Relaxed structures: Fm-3m Co(110) on R-3m SrZrN2(10-14)

3 cells of Co(110) on 1 of SrZrN2(10-14), with [001] along [1-210]; the film is strained by −3.8% and −4.8% in the plane and +4.7% along its normal. The learned potential PET-MAD placed the film on the substrate, for up to three pairs of terminations. DFT then relaxed up to 6 Å on each side of the interface, with the rest of the substrate held and the rest of the film rigid, and the same atoms of each slab alone.

The interface (Co30N20Sr10Zr10), relaxed in r2SCAN+rVV10:
70
Lattice="3.3697 0 0 0 7.0762 0 0 0 50.4" pbc="T T F"
Sr 1.685 6.736 7.395
N 3.362 1.75 7.617
Zr 1.686 3.191 7.826
N 3.364 4.767 7.835
N 1.683 3.311 9.905
Zr 3.369 4.92 10.027
Sr 0.001 1.275 10.066
N 1.683 6.377 10.19
N 0 4.934 12.321
Sr 1.685 2.919 12.482
Zr 1.685 6.458 12.482
N 0 0.905 12.644
N 1.685 6.538 14.758
Zr 0 0.986 14.92
Sr 0 4.524 14.92
N 1.685 2.51 15.081
N 0 1.067 17.196
Zr 1.685 2.591 17.357
Sr 1.685 6.129 17.357
N 0 4.115 17.519
N 1.685 2.671 19.633
Sr 0 0.657 19.795
Zr 0 4.195 19.795
N 1.685 5.719 19.956
N 0 4.276 22.071
Sr 1.685 2.262 22.232
Zr 1.685 5.8 22.232
N 0 0.248 22.393
N 1.685 5.881 24.508
Zr 0 0.329 24.67
Sr 0 3.867 24.67
N 1.685 1.853 24.831
N 0 0.36 26.934
Zr 1.685 1.843 27.08
Sr 1.685 5.444 27.095
N 0.001 3.395 27.243
N 1.686 1.916 29.35
Zr 0.001 3.428 29.387
N 1.686 4.906 29.564
Sr 0.001 7.009 29.63
Co 1.686 1.995 31.338
Co 1.686 4.598 31.432
Co 1.686 6.818 32.069
Co 0.001 3.225 32.574
Co 0.001 0.929 32.925
Co 0.001 5.527 32.942
Co 1.686 2.025 34.116
Co 1.686 4.324 34.097
Co 1.686 6.706 34.333
Co 0.002 3.147 35.417
Co 0.002 0.799 35.481
Co 0.002 5.487 35.47
Co 1.686 1.956 36.714
Co 1.686 4.299 36.718
Co 1.686 6.665 36.757
Co 0.002 0.763 37.994
Co 0.002 3.121 37.994
Co 0.002 5.48 37.994
Co 1.686 1.942 39.291
Co 1.686 4.301 39.291
Co 1.686 6.659 39.291
Co 0.002 0.763 40.587
Co 0.002 3.121 40.587
Co 0.002 5.48 40.587
Co 1.686 1.942 41.884
Co 1.686 4.301 41.884
Co 1.686 6.659 41.884
Co 0.002 0.763 43.18
Co 0.002 3.121 43.18
Co 0.002 5.48 43.18

The strained slab of Fm-3m Co(110) alone (Co30), relaxed in r2SCAN+rVV10:
30
Lattice="3.3697 0 0 0 7.0762 0 0 0 25.6" pbc="T T F"
Co 1.687 1.665 7.139
Co 1.687 4.024 7.139
Co 1.687 6.382 7.139
Co 0.003 0.484 8.287
Co 0.003 2.843 8.287
Co 0.003 5.201 8.287
Co 1.688 1.664 9.584
Co 1.688 4.022 9.584
Co 1.688 6.381 9.584
Co 0.003 0.484 10.879
Co 0.003 2.843 10.879
Co 0.003 5.202 10.879
Co 1.688 1.664 12.179
Co 1.688 4.023 12.179
Co 1.688 6.381 12.179
Co 0.003 0.485 13.448
Co 0.003 2.843 13.448
Co 0.003 5.202 13.448
Co 1.688 1.664 14.745
Co 1.688 4.023 14.745
Co 1.688 6.381 14.745
Co 0.003 0.485 16.041
Co 0.003 2.843 16.041
Co 0.003 5.202 16.041
Co 1.688 1.664 17.337
Co 1.688 4.023 17.337
Co 1.688 6.381 17.337
Co 0.003 0.485 18.634
Co 0.003 2.843 18.634
Co 0.003 5.202 18.634
